Relaxed surfaces of Ru3Ni (P63/mmc)

Miller indices refer to the conventional cell with roughly a = 5.3 Å, c = 4.2 Å. A slab's termination, or an adsorbate's site, needn't be the most stable one. Unless it was free, the lattice is the bulk crystal's, which may come from another functional.

A (0001) slab with F added as an adsorbate (FNi18Ru54), relaxed in r2SCAN with the first 36 atoms held:
73
Lattice="0 9.1846 0 -7.9541 4.5923 0 0 0 24.9255" pbc="T T F"
Ru -1.308 0.755 6.002
Ni -5.303 3.062 6.018
Ru -2.651 3.082 6.002
Ni 0 3.062 6.018
Ru -6.646 5.348 6.002
Ru -3.959 5.348 6.002
Ru -1.343 5.348 6.002
Ru -5.303 7.674 6.002
Ni -2.651 7.654 6.018
Ru 0 7.674 6.002
Ru -6.611 9.94 6.002
Ru -3.995 9.94 6.002
Ru 0 1.573 8.042
Ru -6.592 3.806 8.042
Ru -4.014 3.806 8.042
Ru -1.289 3.806 8.042
Ru -2.651 6.166 8.042
Ru -6.665 8.398 8.042
Ru -3.94 8.398 8.042
Ru -1.362 8.398 8.042
Ru -5.303 10.758 8.042
Ni -2.651 1.531 8.051
Ni -5.303 6.123 8.051
Ni 0 6.123 8.051
Ru -1.36 0.785 10.154
Ru -2.651 3.022 10.154
Ni -5.303 3.062 10.164
Ni 0 3.062 10.164
Ru -6.594 5.377 10.154
Ru -4.011 5.377 10.154
Ru -1.292 5.377 10.154
Ru -5.303 7.615 10.154
Ru 0 7.615 10.154
Ni -2.651 7.654 10.164
Ru -6.663 9.97 10.154
Ru -3.943 9.97 10.154
Ni -2.646 1.528 12.258
Ru 0 1.569 12.276
Ru -6.595 3.808 12.276
Ru -4.012 3.805 12.264
Ru -1.289 3.807 12.264
Ni -5.308 6.12 12.258
Ni 0 6.13 12.258
Ru -2.653 6.165 12.264
Ru -6.665 8.4 12.264
Ru -3.942 8.397 12.264
Ru -1.359 8.4 12.276
Ru -5.301 10.757 12.264
Ru -1.364 0.787 14.378
Ru -2.654 3.017 14.368
Ni 0 3.046 14.381
Ni -5.316 3.069 14.381
Ru -6.59 5.38 14.378
Ru -4.014 5.382 14.368
Ru -1.286 5.377 14.368
Ru -5.3 7.61 14.368
Ru 0 7.61 14.378
Ni -2.638 7.662 14.381
Ru -6.668 9.97 14.368
Ru -3.94 9.975 14.368
Ni -2.684 1.55 16.392
Ru -1.364 3.822 16.402
Ru -3.962 3.863 16.402
Ni -5.27 6.142 16.392
Ru -2.628 6.092 16.402
Ni 0 6.085 16.392
Ru -6.59 8.414 16.402
Ru -3.992 8.455 16.402
Ru -5.326 10.685 16.402
Ru 0 1.584 16.453
Ru -6.582 3.8 16.453
Ru -1.372 8.392 16.453
F 0 0 17.975

A (0001) slab with F added as an adsorbate (FNi18Ru54), relaxed in r2SCAN with the first 36 atoms held:
73
Lattice="0 9.1846 0 -7.9541 4.5923 0 0 0 24.9255" pbc="T T F"
Ru -1.308 0.755 6.002
Ni -5.303 3.062 6.018
Ru -2.651 3.082 6.002
Ni 0 3.062 6.018
Ru -6.646 5.348 6.002
Ru -3.959 5.348 6.002
Ru -1.343 5.348 6.002
Ru -5.303 7.674 6.002
Ni -2.651 7.654 6.018
Ru 0 7.674 6.002
Ru -6.611 9.94 6.002
Ru -3.995 9.94 6.002
Ru 0 1.573 8.042
Ru -6.592 3.806 8.042
Ru -4.014 3.806 8.042
Ru -1.289 3.806 8.042
Ru -2.651 6.166 8.042
Ru -6.665 8.398 8.042
Ru -3.94 8.398 8.042
Ru -1.362 8.398 8.042
Ru -5.303 10.758 8.042
Ni -2.651 1.531 8.051
Ni -5.303 6.123 8.051
Ni 0 6.123 8.051
Ru -1.36 0.785 10.154
Ru -2.651 3.022 10.154
Ni -5.303 3.062 10.164
Ni 0 3.062 10.164
Ru -6.594 5.377 10.154
Ru -4.011 5.377 10.154
Ru -1.292 5.377 10.154
Ru -5.303 7.615 10.154
Ru 0 7.615 10.154
Ni -2.651 7.654 10.164
Ru -6.663 9.97 10.154
Ru -3.943 9.97 10.154
Ni -2.652 1.531 12.257
Ru -6.591 3.805 12.269
Ru -4.015 3.805 12.269
Ru -1.297 3.801 12.269
Ni -5.303 6.122 12.257
Ni 0.001 6.123 12.257
Ru -7.946 6.161 12.269
Ru -2.66 6.161 12.269
Ru -6.666 8.407 12.269
Ru -3.94 8.407 12.269
Ru -1.355 8.393 12.269
Ru -5.303 10.759 12.269
Ru -1.364 0.788 14.368
Ru -2.669 3.025 14.38
Ni -5.303 3.062 14.387
Ni 0 3.062 14.37
Ru -6.588 5.361 14.38
Ru -4.017 5.361 14.38
Ru -1.287 5.38 14.368
Ru -5.303 7.609 14.368
Ni -2.651 7.654 14.37
Ru -6.651 9.983 14.38
Ru -3.954 9.983 14.38
Ru -7.937 12.21 14.38
Ni -2.63 1.519 16.388
Ru -1.327 3.819 16.402
Ru -7.946 6.126 16.402
Ni -5.303 6.147 16.388
Ru -2.659 6.126 16.402
Ni -0.021 6.111 16.388
Ru -6.635 8.424 16.402
Ru -3.97 8.424 16.402
Ru -1.324 8.411 16.402
Ru -6.717 3.878 16.482
Ru -3.888 3.878 16.482
Ru -5.303 10.613 16.482
F -5.303 3.062 17.94
